Relaxed structures from a DFT study of interstitial H in amorphous Ga-Zn oxide (Ga:Zn = 1:5)

They can include metastable forms and reference structures, such as a clean host or a free molecule. Learned potentials proposed many of the starting structures, and made any amorphous part.

A periodic cell (Ga12HO78Zn60, charge +1), relaxed in r2SCAN:
151
Lattice="12.4148 0 0 0 12.4148 0 0 0 12.4148" pbc="T T T"
Zn 11.024 8.297 0.242
Ga 0.398 11.448 0.191
Zn 9.095 5.931 0.755
Zn 10.675 1.413 0.911
O 1.612 4.823 0.924
O 9.318 7.816 1.133
O 4.61 5.227 1.229
O 10.943 5.065 1.277
Zn 5.282 0.426 1.37
O 3.43 0.671 1.438
O 0.06 7.923 1.38
O 5.971 8.176 1.4
Zn 7.718 9.149 1.352
O 9.735 12.186 1.573
Zn 6.796 3.336 1.658
O 7.595 5.143 1.712
Zn 0.452 6.156 1.723
O 6.267 11.067 1.678
O 6.797 1.442 1.963
O 0.634 11.249 2.042
Ga 3.015 5.021 2.13
Zn 6 6.339 2.057
Zn 7.844 12.105 2.432
Zn 0.417 9.361 2.535
Zn 2.709 11.696 2.526
O 11.422 2.136 2.608
Ga 11.219 4 2.798
Zn 5.302 9.655 2.763
O 2.415 6.555 2.941
Zn 9.495 8.161 3.037
Zn 0.226 0.591 3.071
O 8.478 10.083 3.07
O 3.524 10.157 3.247
O 3.532 3.706 3.333
Zn 10.24 11.104 3.255
O 0.204 4.922 3.534
Zn 8.271 4.866 3.584
O 10.951 9.31 3.571
O 1.964 0.614 3.832
O 6.754 3.64 3.834
Zn 6.688 1.663 3.984
O 9.852 3.827 4.027
O 5.268 5.973 3.969
O 8.505 6.776 4.013
Ga 3.04 2.033 4.112
O 8.368 0.723 4.173
Zn 10.137 1.606 4.187
Zn 0.893 6.695 4.341
O 0.982 8.696 4.328
Ga 5.065 4.096 4.426
O 11.308 12.298 4.354
Zn 3.583 6.839 4.453
O 6.17 8.925 4.462
O 4.834 1.803 4.59
Zn 6.68 7.077 4.817
Zn 2.59 9.696 4.829
Zn 7.832 9.88 4.907
Zn 0.905 4.164 5.179
Ga 11.746 8.901 5.186
O 11.506 7.094 5.441
O 2.176 2.815 5.577
O 2.169 5.784 5.675
Zn 9.529 7.011 5.662
O 3.556 8.234 5.794
Zn 0.099 11.74 5.819
Zn 10.41 3.91 5.96
Zn 5.121 9.332 6.052
Zn 8.566 0.682 6.213
O 10.063 2.038 6.234
O 4.772 3.982 6.297
O 8.83 8.711 6.311
O 7.909 11.196 6.308
O 1.727 10.634 6.355
O 4.979 11.196 6.396
Zn 4.833 1.884 6.541
O 6.85 6.447 6.642
O 11.507 10.063 6.579
O 12.166 4.232 6.737
O 9.702 5.483 6.824
Zn 2.893 4.382 6.919
O 6.718 1.321 7.023
Zn 2.555 7.169 7.098
O 0.222 0.659 7.173
Zn 1.699 1.832 7.226
Zn 11.853 6.152 7.151
Zn 3.229 11.474 7.189
Zn 9.623 10.355 7.278
Ga 6.437 11.835 7.266
O 3.43 0.982 7.48
Zn 5.432 5.406 7.508
Zn 8.111 5.202 7.603
Zn 7.598 8.03 7.642
Ga 11.003 1.242 7.679
Zn 0.744 9.566 7.694
O 0.818 7.544 7.828
O 5.729 8.729 7.93
O 9.675 12.396 7.876
H 5.195 7.922 8.046
O 3.834 6.184 8.196
O 1.946 3.494 8.377
Zn 6.743 2.547 8.585
O 6.804 4.554 8.739
Zn 0.018 3.959 8.816
O 6.679 11.453 9.027
O 11.613 5.801 9.11
O 3.564 10.983 9.139
O 11.382 2.193 9.255
O 9.508 9.949 9.265
Zn 3.922 0.449 9.386
O 8.256 7.331 9.362
Zn 8.541 11.789 9.408
O 5.029 2.092 9.497
Zn 5.195 9.983 9.479
O 0.63 9.389 9.633
Zn 3.287 2.968 9.674
Ga 0.326 7.329 9.712
Zn 9.968 6.449 9.956
Zn 3.575 6.772 10.008
O 7.912 2.164 10.105
Zn 7.147 5.975 10.217
Zn 11.191 9.741 10.158
Zn 9.857 1.748 10.399
Zn 8.151 9.098 10.387
O 2.423 1.349 10.508
Zn 2.409 9.914 10.453
O 1.68 6.476 10.627
O 3.769 8.552 10.688
Zn 0.541 1.721 10.751
O 11.172 7.784 10.775
O 6.316 9.358 10.928
O 9.515 12.382 10.933
Zn 6.185 1.631 11.049
O 0.35 3.758 10.979
O 3.431 4.318 11.056
O 5.482 6.274 11.084
O 8.842 5.409 11.255
Zn 8.189 3.594 11.426
Ga 1.734 4.87 11.511
O 5.316 0.093 11.738
Ga 4.987 4.704 11.935
O 2.011 11.114 11.883
Zn 3.106 0.327 12.014
Zn 5.197 8.123 11.964
Zn 6.435 10.959 12.035
O 6.293 3.398 12.107
Zn 11.265 4.053 12.087
O 11.334 10.331 12.133
O 9.872 2.75 12.152
O 8.351 10.142 12.202
O 12.197 0.745 12.254
Ga 9.739 11.306 12.347

A periodic cell (Ga12HO78Zn60, charge +1), relaxed in HSE06:
151
Lattice="12.4148 0 0 0 12.4148 0 0 0 12.4148" pbc="T T T"
Zn 11.033 8.295 0.242
Ga 0.392 11.448 0.195
Zn 9.092 5.933 0.749
Zn 10.67 1.408 0.912
O 1.628 4.824 0.919
O 9.322 7.816 1.13
O 4.617 5.209 1.235
O 10.946 5.058 1.275
Zn 5.293 0.42 1.364
O 3.442 0.672 1.441
O 0.071 7.915 1.371
O 5.971 8.181 1.409
Zn 7.719 9.16 1.354
O 9.733 12.178 1.565
Zn 6.771 3.347 1.66
O 7.598 5.144 1.714
Zn 0.462 6.148 1.724
O 6.28 11.066 1.68
O 6.794 1.45 1.968
O 0.63 11.245 2.038
Ga 3.02 5.018 2.129
Zn 5.998 6.339 2.052
Zn 7.85 12.116 2.431
Zn 0.427 9.349 2.529
Zn 2.704 11.707 2.528
O 11.416 2.142 2.605
Ga 11.217 4.001 2.795
Zn 5.297 9.66 2.768
O 2.413 6.543 2.941
Zn 9.495 8.161 3.031
Zn 0.223 0.593 3.071
O 8.486 10.076 3.077
O 3.519 10.167 3.248
Zn 10.249 11.096 3.247
O 3.538 3.711 3.337
O 0.196 4.927 3.529
Zn 8.275 4.867 3.579
O 10.957 9.304 3.564
O 1.963 0.639 3.815
O 6.746 3.651 3.833
Zn 6.688 1.678 3.976
O 9.857 3.834 4.025
O 5.269 5.976 3.971
O 8.507 6.777 4.019
Ga 3.045 2.041 4.107
O 8.364 0.727 4.175
Zn 10.136 1.603 4.191
O 0.978 8.691 4.325
O 11.31 12.297 4.349
Ga 5.065 4.104 4.428
Zn 0.895 6.694 4.351
Zn 3.583 6.837 4.45
O 6.169 8.93 4.473
O 4.83 1.804 4.587
Zn 6.683 7.083 4.814
Zn 2.582 9.693 4.829
Zn 7.832 9.877 4.912
Zn 0.897 4.166 5.172
Ga 11.745 8.896 5.174
O 11.503 7.099 5.446
O 2.17 2.817 5.565
O 2.169 5.779 5.677
Zn 9.529 7.008 5.669
O 3.548 8.235 5.784
Zn 0.088 11.738 5.834
Zn 10.406 3.912 5.961
Zn 5.115 9.325 6.06
Zn 8.563 0.683 6.216
O 10.061 2.041 6.236
O 4.771 3.982 6.293
O 8.821 8.705 6.318
O 7.914 11.196 6.311
O 1.726 10.635 6.359
O 4.986 11.189 6.411
Zn 4.836 1.863 6.531
O 6.842 6.446 6.639
O 11.506 10.054 6.566
O 12.165 4.233 6.731
O 9.699 5.479 6.829
Zn 2.889 4.354 6.889
O 6.715 1.311 7.029
Zn 2.564 7.158 7.097
O 0.213 0.671 7.169
Zn 1.7 1.832 7.218
Zn 11.856 6.15 7.152
Zn 3.233 11.466 7.196
Zn 9.624 10.345 7.279
Ga 6.445 11.826 7.27
O 3.424 0.977 7.475
Zn 5.425 5.401 7.511
Zn 8.095 5.211 7.583
Zn 7.582 8.025 7.645
Ga 10.999 1.25 7.678
Zn 0.738 9.556 7.686
O 0.824 7.54 7.829
O 5.714 8.716 7.934
O 9.682 12.4 7.872
H 5.175 7.915 8.05
O 3.866 6.239 8.206
O 1.954 3.495 8.37
Zn 6.742 2.545 8.592
O 6.804 4.554 8.735
Zn 0.02 3.958 8.814
O 6.692 11.441 9.023
O 11.615 5.802 9.111
O 3.566 10.984 9.145
O 11.377 2.197 9.25
O 9.513 9.947 9.267
Zn 3.905 0.456 9.379
O 8.251 7.331 9.362
Zn 8.558 11.785 9.4
O 5.025 2.093 9.491
Zn 5.198 9.982 9.475
O 0.63 9.381 9.625
Zn 3.284 2.971 9.684
Ga 0.328 7.326 9.707
Zn 9.967 6.457 9.956
Zn 3.572 6.782 10.023
O 7.912 2.166 10.106
Zn 7.146 5.97 10.214
Zn 11.197 9.736 10.164
Zn 9.856 1.743 10.401
Zn 8.148 9.098 10.389
O 2.43 1.352 10.517
Zn 2.405 9.916 10.46
O 1.674 6.472 10.627
O 3.759 8.554 10.713
Zn 0.551 1.724 10.768
O 11.178 7.782 10.772
O 6.313 9.365 10.933
O 9.508 12.383 10.94
Zn 6.175 1.644 11.044
O 0.359 3.758 10.986
O 3.436 4.331 11.054
O 5.492 6.274 11.102
O 8.843 5.404 11.251
Zn 8.192 3.588 11.428
Ga 1.739 4.872 11.509
O 5.323 0.098 11.74
Ga 4.988 4.708 11.937
O 2 11.121 11.884
Zn 3.11 0.32 12.024
Zn 5.199 8.129 11.967
Zn 6.437 10.963 12.037
O 9.876 2.747 12.148
O 6.293 3.406 12.106
Zn 11.265 4.049 12.085
O 11.331 10.336 12.132
O 8.353 10.142 12.199
O 12.194 0.741 12.256
Ga 9.737 11.302 12.342

A periodic cell (Ga12O78Zn60), relaxed in r2SCAN:
150
Lattice="12.4148 0 0 0 12.4148 0 0 0 12.4148" pbc="T T T"
Zn 11.019 8.278 0.245
Ga 0.394 11.42 0.19
Zn 9.089 5.931 0.757
Zn 10.675 1.388 0.904
O 1.612 4.806 0.924
O 9.303 7.82 1.124
O 4.609 5.204 1.214
O 10.94 5.054 1.288
Zn 7.684 9.167 1.326
Zn 5.286 0.384 1.356
O 3.432 0.638 1.425
O 0.061 7.906 1.378
O 5.959 8.147 1.39
O 9.732 12.162 1.566
Zn 6.787 3.307 1.66
O 7.594 5.119 1.705
Zn 0.466 6.143 1.739
O 6.264 11.023 1.652
O 6.793 1.406 1.963
Zn 5.999 6.314 2.046
O 0.624 11.229 2.042
Ga 3.02 4.998 2.127
Zn 7.834 12.073 2.427
Zn 0.417 9.34 2.542
Zn 2.7 11.677 2.521
O 11.411 2.117 2.609
Ga 11.218 3.984 2.806
Zn 5.293 9.639 2.78
O 2.411 6.533 2.933
Zn 9.463 8.165 3.033
Zn 0.218 0.573 3.07
O 8.463 10.075 3.079
O 3.497 10.125 3.223
O 3.537 3.685 3.333
Zn 10.227 11.086 3.261
O 0.212 4.892 3.539
Zn 8.262 4.848 3.581
O 10.944 9.291 3.564
O 1.961 0.607 3.817
O 6.747 3.612 3.814
Zn 6.683 1.632 3.987
O 9.845 3.812 4.029
O 5.264 5.952 3.952
O 8.503 6.757 3.996
Ga 3.044 2.017 4.121
O 8.364 0.694 4.176
Zn 10.127 1.581 4.196
O 0.978 8.681 4.334
Ga 5.068 4.081 4.438
Zn 0.895 6.675 4.357
O 11.307 12.275 4.354
Zn 3.582 6.818 4.45
O 6.142 8.919 4.469
O 4.834 1.774 4.588
Zn 6.671 7.081 4.794
Zn 2.61 9.673 4.837
Zn 7.802 9.86 4.929
Zn 0.933 4.145 5.193
Ga 11.731 8.874 5.182
O 11.509 7.065 5.437
O 2.194 2.788 5.592
O 2.17 5.757 5.667
Zn 9.518 6.976 5.658
O 3.553 8.208 5.79
Zn 0.101 11.706 5.82
Zn 10.412 3.889 5.96
Zn 8.539 0.661 6.233
O 10.055 2.019 6.231
Zn 5.158 9.248 6.181
O 4.795 3.972 6.298
O 8.861 8.687 6.281
O 7.912 11.17 6.336
O 1.738 10.617 6.358
O 4.986 11.191 6.352
Zn 4.851 1.854 6.542
O 6.888 6.399 6.586
O 11.514 10.037 6.58
O 12.169 4.209 6.733
O 9.72 5.462 6.833
O 6.722 1.289 7.027
Zn 2.918 4.368 6.974
Zn 2.579 7.144 7.095
O 0.224 0.642 7.155
Zn 1.72 1.789 7.233
Zn 11.853 6.128 7.151
Zn 3.261 11.443 7.184
Zn 9.616 10.321 7.275
Ga 6.422 11.757 7.312
O 3.453 0.954 7.499
Zn 5.431 5.5 7.483
Zn 8.117 5.206 7.608
Zn 7.55 8.05 7.618
Ga 11.008 1.224 7.668
Zn 0.756 9.536 7.686
O 0.832 7.516 7.828
O 5.868 8.821 7.898
O 9.695 12.372 7.871
O 3.723 5.976 8.181
O 1.926 3.431 8.391
Zn 6.74 2.55 8.563
O 6.79 4.558 8.726
Zn 0.022 3.932 8.813
O 11.626 5.774 9.114
O 3.584 10.936 9.137
O 6.676 11.564 9.102
O 11.387 2.174 9.247
O 8.288 7.287 9.33
O 9.508 9.938 9.265
Zn 4.007 0.385 9.393
Zn 5.152 9.764 9.388
Zn 8.552 11.8 9.404
O 5.042 2.072 9.499
O 0.63 9.365 9.628
Zn 3.284 2.906 9.669
Ga 0.342 7.299 9.712
Zn 9.975 6.43 9.95
Zn 3.598 6.746 9.935
O 7.925 2.178 10.092
Zn 7.141 5.976 10.19
Zn 11.188 9.709 10.153
Zn 8.114 9.075 10.319
Zn 9.861 1.752 10.392
Zn 2.414 9.898 10.439
O 2.423 1.285 10.489
O 1.7 6.44 10.617
Zn 0.552 1.698 10.748
O 3.758 8.503 10.663
O 11.189 7.756 10.779
O 6.302 9.31 10.915
O 9.551 12.38 10.926
Zn 6.216 1.602 11.025
O 0.348 3.73 10.993
O 3.423 4.228 11.082
O 5.466 6.233 11.059
O 8.843 5.402 11.262
Zn 8.188 3.595 11.427
Ga 1.744 4.84 11.507
O 5.312 0.088 11.731
Ga 4.984 4.664 11.922
Zn 6.416 10.944 11.949
O 2.01 11.069 11.893
Zn 3.098 0.296 12.005
Zn 5.19 8.08 11.954
O 6.299 3.369 12.111
Zn 11.268 4.042 12.101
O 11.326 10.309 12.13
O 9.874 2.736 12.155
O 8.329 10.146 12.171
O 12.212 0.726 12.261
Ga 9.73 11.288 12.334

A periodic cell (Ga12HO78Zn60, net moment 1 μB), relaxed in r2SCAN:
151
Lattice="12.4148 0 0 0 12.4148 0 0 0 12.4148" pbc="T T T"
Zn 11.048 8.292 0.247
Ga 0.37 11.453 0.222
Zn 9.085 6.028 0.744
Zn 10.682 1.416 0.901
O 1.631 4.774 0.965
O 9.276 7.932 1.02
Zn 5.404 0.268 1.238
O 4.612 5.263 1.213
Zn 7.56 9.472 1.236
O 10.95 5.107 1.313
O 0.132 7.909 1.321
O 3.547 0.605 1.395
O 5.963 8.235 1.361
O 9.733 12.18 1.528
Zn 6.788 3.332 1.664
O 7.598 5.17 1.663
Zn 0.487 6.147 1.767
O 6.337 11.053 1.824
O 6.81 1.44 1.946
Zn 6.027 6.396 2
Ga 3.049 4.999 2.148
O 0.636 11.248 2.063
Zn 0.457 9.339 2.503
Zn 2.736 11.744 2.539
Zn 7.87 12.155 2.495
O 11.375 2.141 2.637
Ga 11.213 4.013 2.828
Zn 5.294 9.717 2.812
Zn 9.397 8.249 2.927
O 2.42 6.522 2.959
Zn 0.238 0.636 3.073
O 8.539 10.124 3.065
Zn 10.315 11.095 3.193
O 3.633 3.704 3.346
O 3.502 10.177 3.264
Zn 8.264 4.897 3.53
O 10.976 9.269 3.491
O 0.232 4.896 3.555
O 1.988 0.699 3.779
O 6.74 3.66 3.778
O 5.312 6.078 3.894
O 8.494 6.816 3.94
Zn 6.677 1.681 3.989
O 9.832 3.894 4.033
O 8.356 0.716 4.223
Zn 10.13 1.559 4.238
Ga 3.121 2.058 4.17
O 0.999 8.695 4.309
O 11.345 12.273 4.341
Ga 5.123 4.231 4.435
Zn 0.917 6.685 4.385
Zn 3.592 6.82 4.471
O 6.214 9.017 4.462
O 4.847 1.607 4.612
Zn 6.701 7.16 4.787
Zn 2.583 9.699 4.839
Zn 7.91 9.924 4.9
Ga 11.733 8.879 5.12
Zn 0.944 4.176 5.222
O 11.546 7.072 5.42
O 2.234 2.849 5.602
Zn 9.566 6.974 5.556
O 2.183 5.866 5.742
O 3.618 8.254 5.767
Zn 0.138 11.722 5.817
Zn 10.391 3.922 5.957
Zn 5.128 9.403 6.016
O 10.076 2.052 6.213
O 4.794 4.229 6.216
O 8.967 8.708 6.21
Zn 8.451 0.688 6.315
O 1.773 10.606 6.391
O 7.95 11.136 6.411
Zn 5.025 1.084 6.458
O 11.58 10.036 6.53
O 5.039 11.338 6.5
O 6.869 6.56 6.621
O 12.16 4.23 6.731
O 9.707 5.512 6.801
Zn 2.981 4.374 6.941
O 6.83 1.51 6.976
O 0.295 0.695 7.102
Zn 11.873 6.148 7.145
Zn 1.81 1.817 7.232
Zn 2.674 7.237 7.184
Zn 9.727 10.333 7.225
Zn 3.221 11.368 7.356
Zn 5.449 5.547 7.485
O 3.452 0.877 7.571
Ga 11.081 1.283 7.605
Zn 8.11 5.274 7.587
Zn 7.685 8.1 7.57
Ga 6.526 11.139 7.592
Zn 0.758 9.499 7.676
O 0.841 7.501 7.843
O 6.122 9.252 7.771
O 9.841 12.358 7.763
O 3.756 5.991 8.249
H 3.52 8.485 8.243
O 1.959 3.477 8.38
Zn 6.727 2.623 8.506
O 6.798 4.641 8.725
Zn 0.052 3.948 8.795
O 11.632 5.774 9.108
O 11.423 2.2 9.216
O 9.588 9.949 9.223
O 3.691 10.906 9.247
O 8.316 7.307 9.281
Zn 4.834 9.212 9.266
O 6.953 11.732 9.251
Zn 8.858 11.882 9.357
Zn 4.047 0.416 9.467
O 5.055 2.135 9.508
O 0.666 9.375 9.627
Zn 3.312 2.958 9.655
Ga 0.342 7.298 9.719
Zn 9.995 6.437 9.942
O 7.951 2.274 10.085
Zn 3.552 6.569 10.072
Zn 7.161 6.008 10.186
Zn 11.24 9.734 10.174
Zn 8.181 9.068 10.269
Zn 9.87 1.872 10.367
O 2.431 1.342 10.502
Zn 2.396 9.917 10.488
O 6.267 9.201 10.639
O 1.648 6.443 10.691
O 3.706 8.427 10.726
Zn 0.541 1.714 10.752
O 11.196 7.778 10.765
O 9.807 0.042 10.895
Zn 6.247 1.698 11.007
O 0.339 3.736 11.013
O 3.44 4.365 11.031
O 5.503 6.274 11.085
Zn 6.423 11.08 11.087
O 8.852 5.461 11.257
Zn 8.202 3.656 11.457
O 5.34 0.123 11.62
Ga 1.723 4.827 11.553
Ga 5.004 4.705 11.938
O 1.978 11.109 11.896
Zn 3.044 0.355 12.03
Zn 5.258 8.13 11.962
O 8.224 10.286 11.978
O 6.306 3.414 12.117
Zn 11.276 4.086 12.138
O 11.305 10.333 12.146
O 9.884 2.784 12.167
O 12.282 0.793 12.335
Ga 9.697 11.327 12.289

A periodic cell (Ga12HO78Zn60, net moment 1 μB), relaxed in HSE06:
151
Lattice="12.4148 0 0 0 12.4148 0 0 0 12.4148" pbc="T T T"
Zn 11.065 8.289 0.245
Ga 0.379 11.454 0.225
Zn 9.083 6.023 0.732
Zn 10.683 1.418 0.903
O 1.65 4.777 0.951
O 9.298 7.917 1.014
O 4.62 5.252 1.216
Zn 5.413 0.28 1.251
O 10.959 5.095 1.301
O 0.151 7.904 1.311
Zn 7.546 9.497 1.252
O 3.555 0.603 1.398
O 5.96 8.245 1.377
O 9.739 12.181 1.53
Zn 6.762 3.348 1.665
O 7.598 5.176 1.662
Zn 0.492 6.136 1.749
O 6.341 11.066 1.853
O 6.815 1.458 1.951
Zn 6.025 6.403 1.999
Ga 3.054 5.002 2.145
O 0.638 11.241 2.057
Zn 0.476 9.326 2.5
Zn 2.74 11.753 2.548
Zn 7.877 12.174 2.498
O 11.372 2.146 2.636
Ga 11.209 4.013 2.819
Zn 5.287 9.73 2.834
O 2.422 6.521 2.949
Zn 9.399 8.248 2.914
Zn 0.239 0.635 3.069
O 8.544 10.116 3.072
Zn 10.324 11.083 3.185
O 3.639 3.712 3.345
O 3.492 10.181 3.277
O 0.225 4.895 3.539
Zn 8.266 4.902 3.523
O 10.984 9.262 3.481
O 1.988 0.722 3.761
O 6.729 3.679 3.778
O 5.305 6.095 3.895
O 8.489 6.822 3.94
Zn 6.677 1.703 3.984
O 9.836 3.907 4.024
O 8.352 0.724 4.225
Zn 10.134 1.545 4.241
Ga 3.129 2.063 4.162
O 0.994 8.682 4.309
O 11.35 12.269 4.331
Ga 5.118 4.255 4.428
Zn 0.903 6.675 4.372
Zn 3.581 6.833 4.467
O 6.202 9.025 4.487
O 4.843 1.592 4.602
Zn 6.702 7.169 4.785
Zn 2.574 9.682 4.849
Zn 7.903 9.921 4.906
Ga 11.73 8.87 5.108
Zn 0.933 4.167 5.208
O 11.535 7.073 5.415
O 2.23 2.843 5.586
Zn 9.559 6.974 5.557
O 2.168 5.827 5.702
O 3.596 8.245 5.798
Zn 0.125 11.721 5.828
Zn 10.384 3.919 5.949
Zn 5.123 9.373 6.054
O 10.077 2.05 6.211
O 4.791 4.243 6.204
O 8.961 8.705 6.214
Zn 8.447 0.69 6.319
Zn 5.03 1.058 6.44
O 1.765 10.602 6.396
O 7.957 11.135 6.417
O 11.574 10.028 6.511
O 5.046 11.324 6.513
O 6.858 6.572 6.621
O 12.154 4.227 6.72
O 9.697 5.505 6.797
Zn 2.979 4.349 6.909
O 6.826 1.506 6.979
O 0.285 0.701 7.1
Zn 11.842 6.137 7.143
Zn 2.606 7.17 7.144
Zn 1.808 1.815 7.217
Zn 9.727 10.328 7.226
Zn 3.222 11.367 7.344
Zn 5.436 5.552 7.483
O 3.447 0.872 7.55
Ga 11.076 1.287 7.605
Zn 8.087 5.286 7.565
Zn 7.681 8.101 7.577
Ga 6.538 11.133 7.593
Zn 0.74 9.495 7.668
O 0.814 7.499 7.838
O 6.126 9.256 7.796
O 9.844 12.361 7.765
O 3.754 6.038 8.243
H 3.548 8.402 8.337
O 1.967 3.475 8.368
Zn 6.72 2.62 8.51
O 6.79 4.644 8.716
Zn 0.051 3.941 8.783
O 11.626 5.766 9.111
O 11.416 2.206 9.209
O 9.594 9.943 9.227
O 3.677 10.907 9.237
O 8.312 7.309 9.287
Zn 4.891 9.307 9.335
O 6.964 11.709 9.255
Zn 4.018 0.427 9.44
Zn 8.871 11.867 9.356
O 5.047 2.132 9.502
O 0.663 9.367 9.616
Zn 3.305 2.961 9.665
Ga 0.334 7.288 9.71
Zn 9.99 6.44 9.945
O 7.949 2.273 10.084
Zn 3.552 6.593 10.069
Zn 7.158 6.001 10.179
Zn 11.247 9.731 10.182
Zn 8.194 9.066 10.289
Zn 9.869 1.866 10.366
O 2.446 1.34 10.512
Zn 2.383 9.913 10.483
O 1.645 6.443 10.68
O 3.712 8.443 10.72
O 6.298 9.218 10.706
Zn 0.562 1.716 10.774
O 11.201 7.774 10.76
O 9.802 0.041 10.899
Zn 6.229 1.714 11.004
O 0.356 3.733 11.015
O 3.445 4.373 11.029
O 5.504 6.279 11.091
Zn 6.476 11.106 11.121
O 8.846 5.451 11.249
Zn 8.204 3.644 11.456
Ga 1.732 4.833 11.545
O 5.359 0.128 11.639
Ga 5.003 4.715 11.937
O 1.977 11.11 11.89
Zn 3.075 0.33 12.031
Zn 5.259 8.13 11.972
O 8.247 10.299 12.005
O 6.303 3.426 12.114
Zn 11.282 4.076 12.129
O 11.317 10.34 12.144
O 9.89 2.781 12.161
O 12.28 0.786 12.337
Ga 9.717 11.334 12.293

A periodic cell (Ga12HO78Zn60, charge -1), relaxed in r2SCAN:
151
Lattice="12.4148 0 0 0 12.4148 0 0 0 12.4148" pbc="T T T"
Zn 11.058 8.284 0.241
Ga 0.36 11.459 0.219
Zn 9.09 6.023 0.746
Zn 10.67 1.416 0.896
O 1.633 4.773 0.958
O 9.293 7.923 1.021
Zn 5.41 0.272 1.241
O 4.627 5.25 1.213
Zn 7.547 9.489 1.24
O 10.945 5.104 1.313
O 0.139 7.91 1.323
O 3.551 0.612 1.38
O 5.976 8.24 1.38
O 9.732 12.177 1.527
Zn 6.781 3.335 1.658
O 7.601 5.167 1.663
Zn 0.516 6.155 1.787
O 6.815 1.447 1.949
O 6.333 11.061 1.851
Zn 6.032 6.398 1.994
Ga 3.058 4.985 2.137
O 0.619 11.252 2.061
Zn 0.46 9.341 2.506
Zn 2.741 11.752 2.525
Zn 7.871 12.159 2.502
O 11.369 2.138 2.634
Ga 11.214 4.013 2.826
Zn 5.291 9.72 2.838
O 2.415 6.505 2.947
Zn 9.397 8.253 2.922
Zn 0.235 0.635 3.073
O 8.544 10.126 3.064
O 3.489 10.18 3.242
Zn 10.32 11.095 3.193
O 3.647 3.695 3.34
Zn 8.261 4.898 3.531
O 10.977 9.271 3.494
O 0.232 4.892 3.552
O 1.988 0.705 3.762
O 6.741 3.659 3.781
O 5.317 6.076 3.883
O 8.488 6.819 3.934
Zn 6.679 1.684 3.997
O 9.83 3.894 4.029
O 8.361 0.717 4.223
Zn 10.133 1.554 4.241
Ga 3.13 2.054 4.173
O 0.999 8.699 4.309
O 11.349 12.271 4.347
Ga 5.126 4.24 4.438
Zn 0.922 6.689 4.405
Zn 3.58 6.785 4.474
O 6.223 9.027 4.476
O 4.847 1.565 4.601
Zn 6.691 7.166 4.785
Zn 2.601 9.686 4.837
Zn 7.916 9.926 4.905
Ga 11.734 8.877 5.125
Zn 0.967 4.185 5.222
O 11.54 7.068 5.401
Zn 9.566 6.97 5.545
O 2.244 2.846 5.598
O 2.175 5.862 5.741
O 3.634 8.231 5.712
Zn 0.157 11.711 5.824
Zn 10.397 3.919 5.948
Zn 5.124 9.356 6.057
O 10.072 2.05 6.214
O 4.789 4.238 6.211
O 8.987 8.71 6.203
Zn 8.449 0.692 6.324
O 1.79 10.609 6.388
O 7.969 11.144 6.41
Zn 5.032 1.044 6.45
O 11.596 10.032 6.537
O 5.047 11.316 6.517
O 6.873 6.551 6.613
O 12.16 4.22 6.72
O 9.708 5.509 6.789
O 6.831 1.549 6.939
Zn 2.974 4.418 6.97
O 0.297 0.702 7.09
Zn 11.88 6.137 7.136
Zn 1.822 1.816 7.221
Zn 2.725 7.311 7.248
Zn 9.742 10.334 7.227
Zn 3.237 11.329 7.403
Zn 5.444 5.554 7.493
O 3.452 0.859 7.552
Ga 11.085 1.284 7.603
Zn 8.113 5.27 7.581
Zn 7.704 8.089 7.562
Ga 6.544 11.099 7.594
Zn 0.806 9.473 7.673
O 0.802 7.48 7.834
O 6.163 9.239 7.772
O 9.849 12.358 7.775
O 3.747 5.933 8.271
H 3.399 8.608 8.256
O 1.944 3.461 8.378
Zn 6.722 2.634 8.489
O 6.808 4.645 8.726
Zn 0.049 3.944 8.794
O 11.615 5.747 9.113
O 11.42 2.199 9.216
Zn 4.753 9.207 9.242
O 9.585 9.947 9.227
O 6.957 11.747 9.238
O 8.327 7.3 9.274
O 3.701 10.957 9.307
Zn 8.86 11.878 9.365
Zn 4.039 0.448 9.455
O 5.057 2.15 9.5
Zn 3.31 2.977 9.648
O 0.67 9.369 9.628
Ga 0.334 7.283 9.701
Zn 9.993 6.424 9.943
Zn 3.549 6.669 10.035
O 7.953 2.278 10.069
Zn 7.154 6.024 10.182
Zn 11.246 9.723 10.163
Zn 8.161 9.066 10.262
Zn 9.869 1.872 10.364
O 2.431 1.356 10.502
Zn 2.402 9.894 10.512
O 6.253 9.185 10.623
O 1.648 6.427 10.66
Zn 0.55 1.721 10.76
O 11.198 7.768 10.761
O 9.792 0.048 10.909
O 3.681 8.431 10.86
Zn 6.253 1.7 10.996
O 0.339 3.735 11.02
Zn 6.366 11.059 11.037
O 3.437 4.316 11.068
O 5.507 6.28 11.088
O 8.847 5.463 11.261
Zn 8.198 3.66 11.443
Ga 1.732 4.829 11.545
O 5.364 0.13 11.634
Ga 5.005 4.713 11.925
O 1.965 11.121 11.895
Zn 3.058 0.347 12.012
Zn 5.239 8.154 11.99
O 8.219 10.274 11.98
O 6.31 3.416 12.109
Zn 11.277 4.09 12.139
O 11.302 10.332 12.14
O 9.88 2.788 12.162
O 12.271 0.799 12.333
Ga 9.688 11.315 12.289
